Relaxed surfaces of FKBaTe (P4/nmm)

Miller indices refer to the conventional cell with roughly a = 4.8 Å, c = 9.9 Å. A slab's termination, or an adsorbate's site, needn't be the most stable one. Unless it was free, the lattice is the bulk crystal's, which may come from another functional.

A (001) slab (8 Ba, 8 F, 8 K and 8 Te atoms), relaxed in r2SCAN+rVV10 with the first 20 atoms held:
32
Lattice="6.7784 0 0 0 6.7784 0 0 0 36.934" pbc="T T F"
F 0 1.695 13.183
F 3.389 1.695 13.183
F 0 5.084 13.183
F 3.389 5.084 13.183
Ba 5.084 0 14.383
Ba 1.695 3.389 14.383
Te 1.695 0 16.077
Te 5.084 3.389 16.077
K 0 1.695 18.467
K 3.389 1.695 18.467
K 0 5.084 18.467
K 3.389 5.084 18.467
Te 5.084 0 20.857
Te 1.695 3.389 20.857
Ba 1.695 0 22.551
Ba 5.084 3.389 22.551
F 0 1.695 23.75
F 3.389 1.695 23.75
F 0 5.084 23.75
F 3.389 5.084 23.75
K 5.09 3.383 8.552
K 1.701 6.772 8.552
Te 1.698 3.385 10.027
Te 5.088 6.775 10.027
Ba 1.694 0 12
Ba 5.084 3.389 12
Ba 5.084 0 24.934
Ba 1.695 3.389 24.934
Te 1.695 0 26.906
Te 5.084 3.389 26.906
K 1.696 3.388 28.381
K 5.085 6.777 28.381
